Relaxed structures from a DFT study of Sn on Ge's site at the 30° Shockley partial in Ge (Fd-3m)

They can include metastable forms and reference structures, such as a clean host or a free molecule. Learned potentials proposed many of the starting structures, and made any amorphous part.

The defect in the perfect supercell (Ge575Sn), relaxed in r2SCAN:
576
Lattice="20.8635 -19.6703 0 20.8635 19.6703 0 0 0 16.0607" pbc="T T T"
Ge 20.863 -17.211 0.001
Ge 23.181 -16.392 0.001
Ge 16.227 -13.93 0.001
Ge 23.179 -13.934 0.001
Ge 18.545 -13.112 0
Ge 25.497 -13.116 0.001
Ge 11.591 -10.653 0
Ge 18.545 -10.654 0
Ge 25.495 -10.657 0.001
Ge 13.909 -9.834 0
Ge 20.862 -9.835 0
Ge 27.812 -9.838 0.001
Ge 13.909 -7.376 0
Ge 20.861 -7.377 0
Ge 27.79 -7.377 0.014
Ge 9.273 -6.556 0
Ge 16.226 -6.557 0
Ge 23.177 -6.557 0.001
Ge 30.099 -6.558 0.017
Ge 9.273 -4.098 0
Ge 16.227 -4.099 0
Ge 23.18 -4.098 0
Ge 37.09 -4.097 0.002
Ge 4.637 -3.278 0
Ge 11.591 -3.279 0
Ge 18.545 -3.28 0
Ge 25.498 -3.278 0.001
Ge 32.444 -3.243 0.017
Ge 4.636 -0.82 0
Ge 11.591 -0.82 0
Ge 18.546 -0.822 0
Ge 25.499 -0.819 0
Ge 32.445 -0.793 0.014
Ge 39.41 -0.818 0
Ge 0.001 0.001 0.001
Ge 6.955 -0.001 0
Ge 13.909 -0.001 0
Ge 20.863 -0.001 0
Ge 27.817 0.002 0
Ge 34.772 0.007 0.001
Ge 6.954 2.457 0
Ge 13.909 2.457 0
Ge 20.864 2.458 0
Ge 27.817 2.46 0
Ge 34.773 2.464 0.001
Ge 9.273 3.276 0.001
Ge 16.228 3.275 -0.001
Ge 23.182 3.279 0
Ge 30.134 3.283 0
Ge 37.091 3.282 0.001
Ge 9.272 5.734 0.001
Ge 16.229 5.733 0
Ge 23.182 5.737 0
Ge 30.135 5.741 0
Ge 11.591 6.556 0.001
Ge 18.546 6.555 0.001
Ge 25.5 6.558 0
Ge 32.454 6.559 0
Ge 11.589 9.015 0.003
Ge 18.548 9.013 0.002
Ge 25.501 9.016 0
Ge 13.922 9.804 0.022
Ge 20.865 9.835 0.001
Ge 27.818 9.837 0
Ge 20.867 12.293 0
Ge 27.819 12.295 0
Ge 16.26 13.111 0.021
Ge 23.184 13.114 -0.001
Ge 23.182 15.572 0
Ge 18.545 16.392 0
Ge 13.973 12.247 0.107
Ge 19.704 -16.391 2.008
Ge 19.703 -13.933 2.008
Ge 26.658 -13.934 2.008
Ge 15.067 -13.111 2.008
Ge 22.021 -13.114 2.008
Ge 15.067 -10.653 2.008
Ge 22.02 -10.656 2.008
Ge 28.974 -10.656 2.008
Ge 10.432 -9.834 2.007
Ge 17.385 -9.834 2.008
Ge 24.337 -9.836 2.009
Ge 10.432 -7.376 2.007
Ge 17.385 -7.376 2.008
Ge 24.327 -7.377 2.013
Ge 31.295 -7.38 2.007
Ge 12.75 -6.556 2.007
Ge 19.702 -6.558 2.008
Ge 26.639 -6.556 2.017
Ge 33.616 -6.559 2.039
Ge 5.796 -4.098 2.007
Ge 12.75 -4.098 2.007
Ge 19.704 -4.1 2.007
Ge 26.656 -4.097 2.009
Ge 33.616 -4.096 2.007
Ge 8.114 -3.278 2.008
Ge 15.068 -3.279 2.007
Ge 22.021 -3.279 2.008
Ge 28.976 -3.277 2.008
Ge 35.933 -3.275 2.01
Ge 1.161 -0.819 2.008
Ge 8.114 -0.821 2.008
Ge 15.068 -0.821 2.007
Ge 22.023 -0.82 2.007
Ge 28.975 -0.817 2.009
Ge 35.931 -0.817 2.008
Ge 3.478 0.001 2.008
Ge 10.432 -0.001 2.008
Ge 17.387 -0.002 2.007
Ge 24.34 0 2.007
Ge 31.288 0.019 2.017
Ge 38.25 0.001 2.008
Ge 3.477 2.459 2.008
Ge 10.432 2.456 2.008
Ge 17.387 2.456 2.007
Ge 24.341 2.459 2.007
Ge 31.291 2.472 2.013
Ge 38.249 2.46 2.008
Ge 5.795 3.278 2.008
Ge 12.75 3.276 2.008
Ge 19.705 3.277 2.008
Ge 26.658 3.28 2.008
Ge 33.612 3.283 2.009
Ge 12.751 5.734 2.009
Ge 19.706 5.735 2.008
Ge 26.659 5.738 2.007
Ge 33.613 5.74 2.008
Ge 15.075 6.537 2.017
Ge 8.113 6.555 2.008
Ge 22.023 6.556 2.008
Ge 28.976 6.56 2.007
Ge 15.079 8.989 2.022
Ge 22.024 9.015 2.008
Ge 28.977 9.018 2.007
Ge 10.43 9.832 2.01
Ge 17.39 9.832 2.011
Ge 24.342 9.836 2.008
Ge 17.413 12.292 2.022
Ge 24.343 12.294 2.007
Ge 19.724 13.114 2.016
Ge 26.66 13.115 2.007
Ge 19.707 15.573 2.008
Ge 22.024 16.393 2.008
Ge 20.863 -17.211 4.015
Ge 23.181 -16.392 4.015
Ge 16.226 -13.932 4.015
Ge 23.181 -13.934 4.015
Ge 18.544 -13.113 4.016
Ge 25.499 -13.114 4.015
Ge 11.59 -10.653 4.015
Ge 18.544 -10.655 4.016
Ge 25.498 -10.655 4.016
Ge 13.908 -9.834 4.015
Ge 20.861 -9.836 4.016
Ge 27.816 -9.835 4.016
Ge 13.908 -7.376 4.015
Ge 20.857 -7.377 4.018
Ge 27.815 -7.377 4.015
Ge 9.274 -6.556 4.015
Ge 16.225 -6.557 4.015
Ge 23.173 -6.557 4.019
Ge 30.134 -6.557 4.014
Ge 9.273 -4.098 4.015
Ge 16.227 -4.099 4.015
Ge 23.18 -4.098 4.016
Ge 30.136 -4.098 4.015
Ge 37.092 -4.098 4.016
Ge 4.638 -3.277 4.015
Ge 11.591 -3.279 4.015
Ge 18.545 -3.28 4.015
Ge 25.498 -3.277 4.016
Ge 32.454 -3.276 4.014
Ge 4.638 -0.819 4.016
Ge 11.591 -0.821 4.015
Ge 18.546 -0.823 4.014
Ge 25.498 -0.819 4.016
Ge 32.453 -0.816 4.015
Ge 39.409 -0.819 4.015
Ge 0 0 4.015
Ge 6.955 0 4.015
Ge 13.909 -0.002 4.015
Ge 20.863 -0.001 4.015
Ge 27.816 0.001 4.016
Ge 34.771 0.002 4.016
Ge 6.955 2.458 4.015
Ge 13.91 2.456 4.016
Ge 20.864 2.457 4.015
Ge 27.817 2.46 4.016
Ge 34.772 2.461 4.016
Ge 9.273 3.278 4.016
Ge 16.23 3.268 4.019
Ge 23.182 3.278 4.015
Ge 30.132 3.287 4.019
Ge 37.09 3.28 4.015
Ge 9.273 5.736 4.015
Ge 16.233 5.724 4.022
Ge 23.183 5.737 4.015
Ge 30.134 5.744 4.017
Ge 11.591 6.555 4.016
Ge 18.548 6.553 4.017
Ge 25.5 6.558 4.015
Ge 32.453 6.56 4.016
Ge 11.592 9.013 4.017
Ge 18.55 9.012 4.017
Ge 25.501 9.016 4.015
Ge 13.911 9.831 4.017
Ge 20.867 9.834 4.017
Ge 27.818 9.838 4.014
Ge 13.911 12.292 4.032
Ge 20.877 12.293 4.021
Ge 27.82 12.295 4.014
Ge 16.231 13.113 4.017
Ge 23.191 13.114 4.018
Ge 23.184 15.573 4.016
Ge 18.547 16.392 4.016
Ge 19.704 -16.392 6.023
Ge 19.703 -13.933 6.023
Ge 26.659 -13.934 6.023
Ge 15.067 -13.112 6.023
Ge 22.021 -13.114 6.023
Ge 15.067 -10.654 6.023
Ge 22.021 -10.655 6.023
Ge 28.976 -10.655 6.023
Ge 10.431 -9.833 6.023
Ge 17.384 -9.835 6.023
Ge 24.339 -9.835 6.023
Ge 10.432 -7.375 6.023
Ge 17.381 -7.377 6.023
Ge 24.338 -7.377 6.023
Ge 31.294 -7.377 6.023
Ge 12.749 -6.556 6.023
Ge 19.698 -6.557 6.023
Ge 26.657 -6.557 6.023
Ge 33.612 -6.556 6.023
Ge 5.797 -4.097 6.023
Ge 12.75 -4.099 6.023
Ge 19.703 -4.099 6.023
Ge 26.658 -4.098 6.023
Ge 33.613 -4.097 6.023
Ge 8.115 -3.278 6.023
Ge 15.068 -3.279 6.023
Ge 22.021 -3.278 6.023
Ge 28.976 -3.278 6.023
Ge 35.931 -3.278 6.023
Ge 1.16 -0.819 6.023
Ge 8.115 -0.82 6.023
Ge 15.069 -0.822 6.023
Ge 22.021 -0.82 6.023
Ge 28.976 -0.819 6.023
Ge 35.931 -0.819 6.023
Ge 3.478 0.001 6.023
Ge 10.432 0 6.023
Ge 17.388 -0.007 6.023
Ge 24.338 0.001 6.023
Ge 31.294 0.002 6.023
Ge 38.249 0.001 6.023
Ge 17.391 2.449 6.023
Ge 3.477 2.459 6.023
Ge 10.432 2.458 6.023
Ge 24.34 2.459 6.023
Ge 31.294 2.462 6.023
Ge 38.249 2.459 6.023
Ge 5.795 3.278 6.023
Ge 12.751 3.276 6.023
Ge 19.706 3.275 6.023
Ge 26.657 3.28 6.023
Ge 33.612 3.281 6.023
Ge 12.751 5.734 6.023
Ge 19.708 5.734 6.023
Ge 26.659 5.739 6.023
Ge 33.612 5.739 6.023
Ge 8.113 6.556 6.023
Ge 15.07 6.551 6.023
Ge 22.025 6.555 6.023
Ge 28.974 6.564 6.022
Ge 15.071 9.01 6.023
Ge 22.027 9.013 6.023
Ge 28.976 9.02 6.023
Ge 10.431 9.835 6.023
Ge 17.388 9.834 6.023
Ge 24.344 9.835 6.023
Ge 17.392 12.293 6.023
Ge 24.351 12.294 6.023
Ge 19.71 13.113 6.023
Ge 26.666 13.115 6.023
Ge 19.707 15.572 6.023
Ge 22.024 16.392 6.023
Ge 20.863 -17.211 8.03
Ge 23.181 -16.392 8.03
Ge 16.226 -13.932 8.03
Ge 23.181 -13.934 8.03
Ge 18.544 -13.113 8.03
Ge 25.499 -13.114 8.03
Ge 11.59 -10.653 8.03
Ge 18.543 -10.655 8.03
Ge 25.498 -10.655 8.03
Ge 13.908 -9.834 8.03
Ge 20.861 -9.835 8.03
Ge 27.816 -9.835 8.03
Ge 13.908 -7.376 8.031
Ge 20.857 -7.377 8.028
Ge 27.815 -7.377 8.03
Ge 9.274 -6.556 8.031
Ge 16.225 -6.557 8.031
Ge 23.173 -6.557 8.027
Ge 30.134 -6.557 8.031
Ge 9.273 -4.098 8.03
Ge 16.227 -4.099 8.031
Ge 23.18 -4.098 8.03
Ge 30.136 -4.098 8.031
Ge 37.092 -4.098 8.029
Ge 4.638 -3.277 8.03
Ge 11.591 -3.279 8.03
Ge 18.545 -3.28 8.031
Ge 25.498 -3.277 8.03
Ge 32.453 -3.276 8.031
Ge 4.638 -0.819 8.03
Ge 11.591 -0.821 8.03
Ge 18.546 -0.823 8.032
Ge 25.498 -0.819 8.03
Ge 32.453 -0.816 8.03
Ge 39.409 -0.819 8.03
Ge 0 0 8.03
Ge 6.955 0 8.03
Ge 13.909 -0.002 8.03
Ge 20.863 -0.001 8.031
Ge 27.816 0.002 8.029
Ge 34.771 0.002 8.03
Ge 6.955 2.458 8.03
Ge 13.91 2.456 8.03
Ge 20.864 2.457 8.031
Ge 27.817 2.461 8.03
Ge 34.772 2.461 8.03
Ge 9.273 3.278 8.03
Ge 16.23 3.269 8.027
Ge 23.182 3.278 8.031
Ge 30.132 3.287 8.026
Ge 37.09 3.28 8.03
Ge 9.273 5.736 8.03
Ge 16.233 5.724 8.025
Ge 23.183 5.737 8.031
Ge 30.134 5.744 8.028
Ge 11.591 6.555 8.03
Ge 18.548 6.553 8.029
Ge 25.5 6.558 8.031
Ge 32.453 6.56 8.03
Ge 11.592 9.014 8.029
Ge 18.55 9.012 8.029
Ge 25.501 9.016 8.031
Ge 13.911 9.831 8.029
Ge 20.867 9.834 8.029
Ge 27.818 9.838 8.031
Ge 13.911 12.292 8.014
Ge 20.877 12.293 8.024
Ge 27.82 12.296 8.032
Ge 16.231 13.113 8.029
Ge 23.191 13.114 8.027
Ge 23.184 15.573 8.03
Ge 18.547 16.392 8.03
Ge 19.704 -16.391 10.038
Ge 19.703 -13.933 10.037
Ge 26.658 -13.934 10.038
Ge 15.067 -13.111 10.037
Ge 22.021 -13.114 10.037
Ge 15.067 -10.653 10.038
Ge 22.02 -10.656 10.037
Ge 28.974 -10.656 10.038
Ge 10.432 -9.834 10.038
Ge 17.385 -9.834 10.038
Ge 24.337 -9.836 10.037
Ge 10.432 -7.376 10.039
Ge 17.385 -7.376 10.038
Ge 24.327 -7.378 10.033
Ge 31.294 -7.38 10.039
Ge 12.75 -6.556 10.039
Ge 19.702 -6.558 10.038
Ge 26.64 -6.556 10.028
Ge 33.616 -6.558 10.007
Ge 5.796 -4.098 10.038
Ge 12.75 -4.098 10.038
Ge 19.704 -4.1 10.038
Ge 26.656 -4.097 10.037
Ge 33.615 -4.096 10.039
Ge 8.114 -3.278 10.038
Ge 15.068 -3.279 10.038
Ge 22.021 -3.279 10.038
Ge 28.975 -3.277 10.038
Ge 35.933 -3.275 10.036
Ge 1.161 -0.819 10.037
Ge 8.114 -0.82 10.038
Ge 15.068 -0.821 10.038
Ge 22.023 -0.82 10.038
Ge 28.975 -0.817 10.037
Ge 35.931 -0.817 10.038
Ge 3.478 0.001 10.038
Ge 10.432 -0.001 10.038
Ge 17.387 -0.002 10.039
Ge 24.34 0 10.038
Ge 31.288 0.019 10.028
Ge 38.25 0.002 10.038
Ge 3.477 2.459 10.038
Ge 10.432 2.456 10.038
Ge 17.387 2.456 10.039
Ge 24.341 2.459 10.038
Ge 31.291 2.473 10.032
Ge 38.249 2.46 10.038
Ge 5.795 3.278 10.038
Ge 12.75 3.276 10.038
Ge 19.705 3.277 10.038
Ge 26.658 3.28 10.038
Ge 33.612 3.283 10.037
Ge 12.751 5.734 10.037
Ge 19.706 5.735 10.038
Ge 26.659 5.738 10.038
Ge 33.613 5.74 10.037
Ge 15.075 6.538 10.029
Ge 8.113 6.555 10.038
Ge 22.023 6.556 10.038
Ge 28.976 6.56 10.038
Ge 15.079 8.989 10.024
Ge 22.024 9.015 10.038
Ge 28.977 9.018 10.038
Ge 10.43 9.832 10.036
Ge 17.39 9.832 10.035
Ge 24.342 9.836 10.038
Ge 17.413 12.292 10.024
Ge 24.343 12.294 10.038
Ge 19.724 13.114 10.029
Ge 26.66 13.115 10.038
Ge 19.707 15.573 10.037
Ge 22.024 16.393 10.038
Ge 13.973 12.248 11.94
Ge 20.863 -17.211 12.045
Ge 23.181 -16.393 12.045
Ge 16.227 -13.93 12.045
Ge 23.179 -13.934 12.045
Ge 18.545 -13.112 12.045
Ge 25.497 -13.116 12.045
Ge 11.591 -10.653 12.046
Ge 18.544 -10.654 12.045
Ge 25.495 -10.657 12.044
Ge 13.909 -9.834 12.046
Ge 20.862 -9.835 12.046
Ge 27.812 -9.838 12.044
Ge 13.909 -7.376 12.046
Ge 20.861 -7.377 12.046
Ge 27.791 -7.377 12.032
Ge 9.273 -6.556 12.046
Ge 16.226 -6.557 12.046
Ge 23.177 -6.557 12.045
Ge 30.1 -6.558 12.029
Ge 9.273 -4.098 12.046
Ge 16.227 -4.099 12.046
Ge 23.18 -4.098 12.045
Ge 30.134 -4.096 12.048
Ge 37.09 -4.097 12.043
Ge 4.637 -3.278 12.046
Ge 11.591 -3.278 12.046
Ge 18.545 -3.28 12.046
Ge 25.498 -3.278 12.045
Ge 32.444 -3.243 12.029
Ge 4.636 -0.82 12.046
Ge 11.591 -0.82 12.046
Ge 18.546 -0.822 12.046
Ge 25.499 -0.819 12.046
Ge 32.445 -0.793 12.032
Ge 39.41 -0.818 12.045
Ge 0.001 0 12.045
Ge 6.955 -0.001 12.045
Ge 13.909 -0.001 12.046
Ge 20.863 -0.001 12.046
Ge 27.817 0.002 12.045
Ge 34.772 0.007 12.044
Ge 6.954 2.457 12.045
Ge 13.909 2.457 12.046
Ge 20.864 2.458 12.046
Ge 27.817 2.461 12.045
Ge 34.773 2.464 12.044
Ge 9.273 3.276 12.045
Ge 16.228 3.275 12.046
Ge 23.182 3.279 12.046
Ge 30.134 3.283 12.045
Ge 37.091 3.282 12.045
Ge 9.272 5.734 12.045
Ge 16.229 5.733 12.046
Ge 23.182 5.737 12.046
Ge 30.135 5.741 12.046
Ge 11.591 6.556 12.046
Ge 18.546 6.555 12.046
Ge 25.5 6.558 12.046
Ge 32.454 6.559 12.046
Ge 11.589 9.015 12.044
Ge 18.548 9.014 12.044
Ge 25.501 9.016 12.046
Ge 13.922 9.804 12.024
Ge 20.865 9.835 12.045
Ge 27.818 9.837 12.046
Ge 20.867 12.293 12.046
Ge 27.819 12.295 12.046
Ge 16.26 13.112 12.025
Ge 23.184 13.114 12.046
Ge 23.182 15.572 12.046
Ge 18.546 16.392 12.045
Ge 19.709 -16.385 14.053
Ge 19.706 -13.928 14.053
Ge 26.649 -13.944 14.053
Ge 15.068 -13.112 14.053
Ge 22.023 -13.111 14.053
Ge 15.068 -10.654 14.053
Ge 22.022 -10.654 14.053
Ge 28.958 -10.68 14.053
Ge 10.432 -9.834 14.053
Ge 17.385 -9.835 14.053
Ge 24.339 -9.835 14.053
Ge 10.432 -7.376 14.053
Ge 17.385 -7.377 14.053
Ge 24.336 -7.376 14.053
Ge 31.167 -7.422 14.053
Ge 12.75 -6.556 14.053
Ge 19.702 -6.557 14.053
Ge 26.652 -6.557 14.053
Sn 33.612 -6.557 14.054
Ge 5.796 -4.097 14.053
Ge 12.75 -4.098 14.053
Ge 19.704 -4.099 14.053
Ge 26.656 -4.098 14.053
Ge 33.613 -3.964 14.053
Ge 8.114 -3.278 14.053
Ge 15.068 -3.279 14.053
Ge 22.021 -3.279 14.053
Ge 28.973 -3.275 14.053
Ge 35.95 -3.244 14.053
Ge 1.158 -0.821 14.053
Ge 8.114 -0.82 14.053
Ge 15.068 -0.821 14.053
Ge 22.023 -0.82 14.053
Ge 28.976 -0.816 14.053
Ge 35.947 -0.794 14.053
Ge 3.475 -0.003 14.053
Ge 10.432 0 14.053
Ge 17.387 -0.002 14.053
Ge 24.34 0.001 14.053
Ge 31.293 0.007 14.053
Ge 38.261 0.017 14.053
Ge 3.473 2.454 14.053
Ge 10.432 2.458 14.053
Ge 17.388 2.455 14.053
Ge 24.341 2.459 14.053
Ge 31.293 2.465 14.053
Ge 38.256 2.471 14.053
Ge 5.79 3.271 14.053
Ge 12.75 3.278 14.053
Ge 19.705 3.277 14.053
Ge 26.658 3.28 14.053
Ge 33.613 3.281 14.053
Ge 12.75 5.736 14.053
Ge 19.705 5.736 14.053
Ge 26.659 5.738 14.053
Ge 33.613 5.739 14.053
Ge 8.101 6.539 14.053
Ge 15.069 6.555 14.053
Ge 22.023 6.557 14.053
Ge 28.976 6.56 14.053
Ge 15.071 9.014 14.054
Ge 22.024 9.015 14.053
Ge 28.977 9.018 14.053
Ge 10.405 9.805 14.053
Ge 17.39 9.832 14.053
Ge 24.341 9.836 14.053
Ge 17.388 12.29 14.053
Ge 24.344 12.294 14.053
Ge 19.705 13.113 14.053
Ge 26.66 13.115 14.053
Ge 19.704 15.571 14.053
Ge 22.022 16.391 14.053
Ge 30.134 -4.096 16.059
